Relaxed structures from a DFT study of As on Ge's site at the 90° Shockley partial in Ge (Fd-3m)

They can include metastable forms and reference structures, such as a clean host or a free molecule. Learned potentials proposed many of the starting structures, and made any amorphous part.

The defect in the dipole's cell (AsGe575, charge +1), relaxed in r2SCAN:
576
Lattice="19.6782 -19.7375 0.0104 21.9969 19.7375 -0.0297 0 0 16.0607" pbc="T T T"
Ge 20.51 -16.857 0.014
Ge 22.79 -16.017 0.013
Ge 22.699 -13.559 0.009
Ge 18.067 -12.73 0.013
Ge 24.977 -12.693 0.006
Ge 11.012 -10.294 0.021
Ge 18.026 -10.264 0.008
Ge 24.949 -10.251 0.003
Ge 20.349 -9.447 0.007
Ge 20.375 -6.985 0.008
Ge 27.268 -6.996 -0.006
Ge 15.733 -6.158 0.002
Ge 22.7 -6.164 0.003
Ge 29.575 -6.196 0.016
Ge 8.612 -6.144 0.009
Ge 29.606 -3.751 0.024
Ge 8.529 -3.668 -0.002
Ge 15.834 -3.688 0.003
Ge 22.803 -3.702 0.004
Ge 3.83 -2.878 0.021
Ge 18.207 -2.878 0.002
Ge 25.135 -2.88 -0.006
Ge 18.521 -0.425 0.009
Ge 1.131 0.414 0.031
Ge 20.855 0.418 -0.011
Ge 7.674 2.917 -0.005
Ge 21.15 2.871 0.001
Ge 14.357 3.02 0.016
Ge 30.614 3.596 0.009
Ge 23.497 3.703 -0.001
Ge 37.855 3.723 0.004
Ge 16.66 3.766 0.003
Ge 30.64 6.096 0.012
Ge 16.72 6.202 0.006
Ge 23.606 6.164 -0.002
Ge 19.025 7.008 -0.002
Ge 25.947 6.976 0
Ge 25.98 9.445 -0.003
Ge 12.159 9.457 -0.014
Ge 19.046 9.455 0.001
Ge 14.458 10.254 0.022
Ge 21.349 10.282 -0.007
Ge 28.312 10.261 0.009
Ge 21.315 12.739 -0.01
Ge 28.289 12.74 -0.004
Ge 16.72 13.505 -0.016
Ge 23.619 13.564 -0.011
Ge 23.524 16.024 -0.013
Ge 18.896 16.832 -0.015
Ge 3.497 -0.415 0.082
Ge 7.951 0.449 0.072
Ge 14.432 12.686 0.056
Ge 31.917 -2.993 0.152
Ge 13.925 0.643 0.274
Ge 32.474 -0.65 0.672
Ge 11.606 0.649 1.304
Ge 34.778 -0.642 1.719
Ge 11.043 3.002 1.841
Ge 12.199 -6.081 1.943
Ge 12.234 -3.575 1.875
Ge 24.338 0.405 1.937
Ge 8.718 7.067 1.937
Ge 17.064 -16.857 2.023
Ge 19.354 -16.01 2.025
Ge 19.242 -13.554 2.018
Ge 26.126 -13.527 1.999
Ge 14.536 -12.79 2.019
Ge 21.544 -12.729 2.015
Ge 14.502 -10.289 2.011
Ge 21.506 -10.272 2.011
Ge 28.377 -10.249 1.982
Ge 16.847 -9.462 2.02
Ge 30.691 -9.496 2.001
Ge 9.836 -9.435 2.026
Ge 23.809 -9.439 2.012
Ge 30.682 -7.078 2.008
Ge 16.875 -6.981 2.022
Ge 23.834 -6.988 2.011
Ge 9.845 -6.924 2.012
Ge 19.222 -6.17 2.017
Ge 26.144 -6.172 2.003
Ge 5.034 -3.689 2.034
Ge 19.326 -3.702 2.021
Ge 26.232 -3.719 2.005
Ge 35.221 -3.028 2.008
Ge 21.675 -2.876 2.009
Ge 28.546 -2.92 2.042
Ge 7.356 -2.827 2.043
Ge 14.679 -2.815 1.987
Ge 28.795 -0.457 1.958
Ge 21.964 -0.421 1.99
Ge 17.492 0.425 2.039
Ge 39.374 0.417 1.987
Ge 4.267 2.886 2.015
Ge 17.717 2.882 2.015
Ge 24.653 2.858 1.994
As 34.168 3.539 1.994
Ge 27.047 3.647 1.988
Ge 20.039 3.707 2.01
Ge 6.511 3.768 1.98
Ge 13.272 3.899 1.997
Ge 27.122 6.128 1.996
Ge 34.172 6.103 1.996
Ge 20.144 6.164 2.006
Ge 13.299 6.303 2.01
Ge 29.483 6.925 2.038
Ge 15.608 7.035 2.014
Ge 22.463 6.996 2.004
Ge 29.505 9.43 2.015
Ge 15.611 9.462 2.025
Ge 22.497 9.458 2.004
Ge 17.903 10.28 2.008
Ge 24.818 10.281 2.002
Ge 17.865 12.724 2.006
Ge 24.794 12.747 2
Ge 20.152 13.554 2
Ge 27.115 13.58 2.003
Ge 20.053 16.005 1.991
Ge 22.332 16.845 1.992
Ge 22.023 19.307 2.002
Ge 32.969 -6.284 2.101
Ge 15.178 -0.384 2.085
Ge 4.671 0.434 2.088
Ge 31.624 2.751 2.116
Ge 32.954 -3.86 2.161
Ge 7.086 -0.356 2.197
Ge 31.1 0.327 2.423
Ge 11.742 -0.356 3.607
Ge 35.75 0.337 3.815
Ge 11.131 -2.764 3.91
Ge 38.177 -0.437 3.933
Ge 27.661 0.376 3.94
Ge 9.888 3.854 3.861
Ge 9.873 6.277 3.921
Ge 20.519 -16.852 4.033
Ge 22.796 -16.009 4.032
Ge 15.739 -13.574 4.03
Ge 22.694 -13.559 4.024
Ge 18.06 -12.745 4.024
Ge 24.981 -12.728 4.017
Ge 11.01 -10.299 4.024
Ge 18.026 -10.279 4.023
Ge 24.941 -10.285 4.015
Ge 20.348 -9.458 4.02
Ge 27.233 -9.467 3.998
Ge 13.338 -9.426 4.011
Ge 20.377 -6.997 4.019
Ge 27.233 -7.04 4.009
Ge 13.352 -6.92 3.986
Ge 29.543 -6.311 4.013
Ge 22.697 -6.167 4.017
Ge 8.682 -6.056 4.031
Ge 15.715 -6.129 4.027
Ge 29.568 -3.906 4.027
Ge 36.335 -3.774 4.043
Ge 22.799 -3.71 4.013
Ge 15.789 -3.647 4.034
Ge 8.671 -3.533 4.024
Ge 3.8 -2.888 4.031
Ge 18.184 -2.863 4.029
Ge 25.121 -2.888 4.008
Ge 3.479 -0.424 4.037
Ge 25.344 -0.431 3.984
Ge 1.152 0.424 4.011
Ge 20.873 0.417 4.033
Ge 28.153 2.807 4.033
Ge 35.505 2.815 4.002
Ge 14.293 2.909 3.981
Ge 21.163 2.872 4.014
Ge 7.622 3.016 4.014
Ge 16.606 3.712 4.018
Ge 23.512 3.7 4.002
Ge 37.828 3.698 3.98
Ge 16.697 6.166 4.02
Ge 23.619 6.167 4.006
Ge 32.989 6.921 4.031
Ge 19.007 6.984 4.012
Ge 25.963 6.982 4.002
Ge 12.16 7.071 4.014
Ge 19.035 9.436 4.011
Ge 12.152 9.49 4.021
Ge 25.999 9.461 4.004
Ge 14.466 10.244 4.041
Ge 21.338 10.271 4.012
Ge 28.337 10.296 4.014
Ge 21.305 12.728 4.008
Ge 28.337 12.793 4.005
Ge 16.718 13.521 4.024
Ge 23.607 13.553 4.005
Ge 23.504 16.01 3.999
Ge 18.901 16.847 3.997
Ge 18.5 -0.409 4.086
Ge 14.035 0.447 4.064
Ge 30.633 6.087 4.083
Ge 14.448 12.666 4.075
Ge 31.797 -3.011 4.183
Ge 30.601 3.586 4.181
Ge 8.05 0.627 4.301
Ge 31.232 -0.662 4.731
Ge 10.36 0.64 5.342
Ge 28.911 -0.649 5.752
Ge 39.349 0.408 5.942
Ge 10.922 2.982 5.87
Ge 17.016 -16.867 6.035
Ge 19.321 -16.027 6.034
Ge 19.228 -13.567 6.037
Ge 26.124 -13.511 6.039
Ge 14.559 -12.734 6.033
Ge 21.533 -12.742 6.033
Ge 14.531 -10.257 6.016
Ge 21.494 -10.285 6.031
Ge 28.385 -10.259 6
Ge 23.798 -9.459 6.022
Ge 30.684 -9.463 6.037
Ge 9.837 -9.446 6.038
Ge 16.864 -9.443 6.027
Ge 16.893 -6.974 6.023
Ge 23.816 -7.011 6.025
Ge 30.678 -7.042 6.045
Ge 9.845 -6.938 6.033
Ge 19.235 -6.166 6.025
Ge 26.121 -6.207 6.017
Ge 12.193 -6.09 6.011
Ge 26.178 -3.771 6.021
Ge 5.016 -3.711 6.028
Ge 19.342 -3.704 6.024
Ge 12.222 -3.586 5.985
Ge 28.482 -3.028 6.008
Ge 21.689 -2.874 6.022
Ge 35.17 -2.922 6.026
Ge 7.318 -2.824 6.02
Ge 34.891 -0.451 5.953
Ge 21.983 -0.422 6.033
Ge 24.318 0.422 6.014
Ge 4.272 2.898 6.029
Ge 17.704 2.874 6.028
Ge 24.632 2.874 6.02
Ge 13.232 3.743 5.998
Ge 20.036 3.699 6.019
Ge 27.005 3.687 6.024
Ge 34.299 3.677 6.031
Ge 6.522 3.792 6.043
Ge 13.267 6.188 6.006
Ge 20.141 6.161 6.019
Ge 27.106 6.157 6.021
Ge 34.236 6.15 6.024
Ge 8.733 7.046 5.956
Ge 15.573 6.99 6.028
Ge 22.466 6.985 6.015
Ge 15.593 9.43 6.045
Ge 22.497 9.447 6.015
Ge 29.495 9.455 6.03
Ge 17.894 10.248 6.02
Ge 24.819 10.266 6.014
Ge 17.869 12.69 6.016
Ge 24.789 12.733 6.01
Ge 20.147 13.556 6.013
Ge 27.107 13.561 6.011
Ge 20.059 16.014 6.01
Ge 22.34 16.851 6.008
Ge 22.039 19.317 5.98
Ge 32.977 -6.269 6.088
Ge 32.953 -3.847 6.142
Ge 14.634 -2.814 6.068
Ge 6.805 -0.386 6.129
Ge 4.502 0.431 6.068
Ge 17.321 0.43 6.095
Ge 29.459 6.968 6.059
Ge 14.895 -0.345 6.203
Ge 31.987 2.792 6.152
Ge 32.612 0.381 6.438
Ge 10.229 -0.39 7.62
Ge 10.852 -2.802 7.916
Ge 27.943 0.341 7.852
Ge 36.042 0.379 7.924
Ge 9.889 3.841 7.912
Ge 20.503 -16.857 8.045
Ge 22.785 -16.018 8.043
Ge 15.74 -13.561 8.046
Ge 22.697 -13.56 8.04
Ge 18.058 -12.733 8.045
Ge 24.976 -12.694 8.037
Ge 11.01 -10.293 8.048
Ge 18.025 -10.266 8.041
Ge 24.948 -10.251 8.034
Ge 13.346 -9.451 8.026
Ge 20.347 -9.448 8.038
Ge 27.25 -9.435 8.008
Ge 13.379 -6.963 8.001
Ge 20.375 -6.986 8.039
Ge 27.268 -6.995 8.025
Ge 15.734 -6.157 8.033
Ge 22.7 -6.164 8.034
Ge 29.575 -6.195 8.047
Ge 8.613 -6.146 8.039
Ge 36.323 -3.795 8.01
Ge 8.53 -3.668 8.028
Ge 15.835 -3.687 8.033
Ge 22.803 -3.702 8.035
Ge 18.207 -2.878 8.032
Ge 25.135 -2.879 8.026
Ge 18.522 -0.425 8.039
Ge 25.517 -0.435 7.958
Ge 38.345 -0.438 7.986
Ge 20.856 0.419 8.02
Ge 28.204 2.809 7.988
Ge 35.532 2.817 8.031
Ge 7.673 2.917 8.026
Ge 21.151 2.871 8.031
Ge 14.358 3.02 8.046
Ge 23.499 3.703 8.03
Ge 37.83 3.711 8.027
Ge 16.661 3.766 8.033
Ge 30.648 6.09 8.046
Ge 16.72 6.202 8.036
Ge 23.607 6.164 8.028
Ge 9.865 6.263 7.965
Ge 32.995 6.94 8.025
Ge 12.164 7.037 8.008
Ge 19.025 7.008 8.028
Ge 25.948 6.975 8.032
Ge 25.981 9.444 8.028
Ge 12.158 9.457 8.016
Ge 19.046 9.456 8.031
Ge 21.349 10.282 8.023
Ge 28.313 10.261 8.041
Ge 21.314 12.74 8.021
Ge 28.29 12.739 8.026
Ge 16.719 13.507 8.014
Ge 23.619 13.564 8.019
Ge 23.523 16.024 8.017
Ge 18.895 16.833 8.015
Ge 29.608 -3.749 8.056
Ge 3.829 -2.878 8.051
Ge 3.494 -0.414 8.111
Ge 1.127 0.415 8.062
Ge 7.95 0.449 8.102
Ge 30.614 3.588 8.076
Ge 14.458 10.254 8.053
Ge 14.432 12.687 8.087
Ge 31.919 -2.989 8.183
Ge 13.926 0.643 8.305
Ge 32.481 -0.648 8.714
Ge 11.606 0.649 9.334
Ge 34.791 -0.633 9.751
Ge 12.235 -3.575 9.905
Ge 11.043 3.001 9.871
Ge 19.238 -13.556 10.048
Ge 26.125 -13.527 10.029
Ge 14.507 -12.791 10.049
Ge 21.54 -12.73 10.045
Ge 14.505 -10.294 10.041
Ge 21.505 -10.273 10.042
Ge 28.377 -10.25 10.012
Ge 16.844 -9.46 10.05
Ge 30.69 -9.496 10.032
Ge 23.808 -9.439 10.043
Ge 30.682 -7.078 10.039
Ge 23.834 -6.988 10.041
Ge 9.846 -6.925 10.043
Ge 19.222 -6.169 10.048
Ge 26.144 -6.171 10.033
Ge 12.199 -6.081 9.973
Ge 26.234 -3.718 10.035
Ge 35.221 -3.021 10.039
Ge 21.676 -2.875 10.039
Ge 14.68 -2.815 10.018
Ge 28.803 -0.453 9.99
Ge 21.966 -0.42 10.02
Ge 24.338 0.406 9.967
Ge 39.369 0.419 10.017
Ge 4.263 2.885 10.045
Ge 17.719 2.882 10.045
Ge 24.656 2.859 10.024
Ge 34.169 3.533 10.028
Ge 27.049 3.646 10.02
Ge 20.041 3.707 10.041
Ge 6.508 3.768 10.01
Ge 13.272 3.898 10.027
Ge 27.126 6.128 10.027
Ge 34.163 6.054 10.023
Ge 20.145 6.164 10.037
Ge 13.299 6.303 10.04
Ge 15.608 7.035 10.044
Ge 22.464 6.996 10.035
Ge 8.716 7.066 9.967
Ge 29.507 9.428 10.045
Ge 22.498 9.458 10.034
Ge 17.902 10.282 10.038
Ge 24.819 10.28 10.032
Ge 17.864 12.726 10.036
Ge 24.795 12.747 10.03
Ge 20.152 13.555 10.03
Ge 27.115 13.58 10.033
Ge 20.052 16.005 10.022
Ge 22.33 16.846 10.022
Ge 22.018 19.308 10.032
Ge 17.049 -16.855 10.052
Ge 19.342 -16.013 10.054
Ge 9.838 -9.435 10.056
Ge 16.877 -6.981 10.052
Ge 32.969 -6.283 10.132
Ge 5.034 -3.689 10.065
Ge 19.327 -3.701 10.051
Ge 28.546 -2.915 10.072
Ge 7.356 -2.829 10.074
Ge 15.179 -0.384 10.115
Ge 4.669 0.434 10.118
Ge 17.493 0.425 10.069
Ge 31.71 2.758 10.143
Ge 29.487 6.923 10.068
Ge 15.611 9.463 10.055
Ge 32.956 -3.86 10.191
Ge 7.084 -0.357 10.227
Ge 31.096 0.351 10.444
Ge 11.742 -0.356 11.638
Ge 11.131 -2.765 11.94
Ge 35.761 0.35 11.854
Ge 9.887 3.854 11.891
Ge 15.732 -13.581 12.048
Ge 24.98 -12.728 12.047
Ge 24.94 -10.285 12.045
Ge 20.346 -9.459 12.05
Ge 27.232 -9.467 12.028
Ge 13.336 -9.425 12.038
Ge 20.377 -6.997 12.049
Ge 27.233 -7.041 12.039
Ge 13.353 -6.921 12.016
Ge 29.543 -6.31 12.043
Ge 22.697 -6.167 12.047
Ge 22.8 -3.71 12.043
Ge 25.121 -2.886 12.038
Ge 25.346 -0.429 12.014
Ge 38.175 -0.441 11.964
Ge 1.149 0.424 12.041
Ge 27.66 0.379 11.968
Ge 35.493 2.82 12.009
Ge 14.294 2.909 12.011
Ge 21.164 2.872 12.045
Ge 7.621 3.016 12.044
Ge 16.606 3.713 12.048
Ge 23.514 3.7 12.033
Ge 37.811 3.689 12.018
Ge 16.698 6.166 12.05
Ge 23.62 6.167 12.036
Ge 9.873 6.277 11.951
Ge 32.995 6.928 12.036
Ge 19.007 6.985 12.043
Ge 25.964 6.981 12.031
Ge 12.16 7.072 12.044
Ge 19.035 9.436 12.041
Ge 26 9.461 12.034
Ge 21.338 10.271 12.042
Ge 28.339 10.296 12.043
Ge 21.305 12.728 12.038
Ge 28.338 12.792 12.036
Ge 23.607 13.553 12.035
Ge 23.503 16.01 12.029
Ge 18.902 16.846 12.028
Ge 20.513 -16.852 12.061
Ge 22.792 -16.01 12.063
Ge 22.693 -13.559 12.053
Ge 18.052 -12.747 12.053
Ge 11.009 -10.3 12.057
Ge 18.025 -10.281 12.051
Ge 8.683 -6.058 12.062
Ge 15.715 -6.128 12.057
Ge 29.568 -3.906 12.055
Ge 36.334 -3.772 12.073
Ge 15.789 -3.646 12.065
Ge 8.672 -3.535 12.055
Ge 3.8 -2.888 12.062
Ge 18.184 -2.862 12.06
Ge 3.476 -0.424 12.068
Ge 18.501 -0.409 12.117
Ge 14.035 0.447 12.094
Ge 20.873 0.417 12.064
Ge 28.159 2.81 12.065
Ge 30.643 6.082 12.109
Ge 12.152 9.49 12.051
Ge 14.465 10.244 12.071
Ge 14.448 12.666 12.105
Ge 16.717 13.523 12.055
Ge 31.797 -3.01 12.21
Ge 30.601 3.577 12.172
Ge 8.05 0.627 12.331
Ge 31.231 -0.659 12.744
Ge 10.36 0.64 13.372
Ge 28.913 -0.65 13.776
Ge 10.921 2.982 13.9
Ge 14.531 -10.257 14.042
Ge 28.385 -10.26 14.03
Ge 26.121 -6.207 14.047
Ge 12.193 -6.09 14.04
Ge 26.178 -3.771 14.05
Ge 12.222 -3.587 14.016
Ge 28.482 -3.028 14.036
Ge 34.889 -0.451 13.978
Ge 24.318 0.422 14.044
Ge 39.349 0.408 13.97
Ge 13.232 3.743 14.028
Ge 20.036 3.699 14.049
Ge 27.005 3.687 14.049
Ge 34.296 3.675 14.046
Ge 34.236 6.149 14.036
Ge 13.267 6.188 14.036
Ge 20.141 6.161 14.05
Ge 8.733 7.046 13.986
Ge 22.465 6.985 14.045
Ge 22.497 9.447 14.046
Ge 17.894 10.247 14.05
Ge 24.819 10.266 14.044
Ge 17.869 12.69 14.046
Ge 24.789 12.733 14.04
Ge 20.147 13.555 14.044
Ge 27.107 13.561 14.042
Ge 20.059 16.014 14.039
Ge 22.34 16.851 14.039
Ge 22.039 19.317 14.013
Ge 17.018 -16.868 14.057
Ge 19.324 -16.027 14.069
Ge 19.228 -13.567 14.063
Ge 26.124 -13.511 14.069
Ge 14.559 -12.735 14.053
Ge 21.533 -12.742 14.062
Ge 21.494 -10.285 14.06
Ge 23.798 -9.459 14.052
Ge 30.685 -9.463 14.067
Ge 9.837 -9.447 14.067
Ge 16.864 -9.444 14.055
Ge 16.892 -6.975 14.053
Ge 23.816 -7.011 14.055
Ge 30.678 -7.042 14.074
Ge 9.846 -6.939 14.067
Ge 32.977 -6.269 14.118
Ge 19.234 -6.166 14.055
Ge 5.016 -3.711 14.058
Ge 19.342 -3.704 14.054
Ge 21.689 -2.874 14.052
Ge 35.169 -2.922 14.059
Ge 7.318 -2.824 14.05
Ge 14.634 -2.814 14.098
Ge 21.983 -0.422 14.065
Ge 4.502 0.431 14.098
Ge 17.321 0.43 14.126
Ge 4.272 2.898 14.058
Ge 17.704 2.875 14.059
Ge 24.632 2.874 14.053
Ge 6.522 3.792 14.073
Ge 27.106 6.157 14.052
Ge 15.573 6.99 14.059
Ge 29.459 6.967 14.077
Ge 15.593 9.43 14.075
Ge 29.496 9.454 14.06
Ge 32.953 -3.846 14.171
Ge 6.805 -0.386 14.16
Ge 14.894 -0.346 14.233
Ge 31.985 2.788 14.155
Ge 32.608 0.38 14.456
Ge 10.23 -0.389 15.65
Ge 10.852 -2.802 15.947
Ge 27.945 0.338 15.877
Ge 9.89 3.841 15.941
Ge 27.25 -9.435 16.038
Ge 13.378 -6.962 16.032
Ge 36.324 -3.798 16.039
Ge 25.516 -0.435 15.988
Ge 38.349 -0.436 16.017
Ge 36.038 0.367 15.96
Ge 28.199 2.805 16.018
Ge 35.559 2.816 16.025
Ge 9.866 6.263 15.995
Ge 32.991 6.93 16.033
Ge 12.164 7.037 16.039
Ge 15.748 -13.553 16.064
Ge 13.348 -9.452 16.053
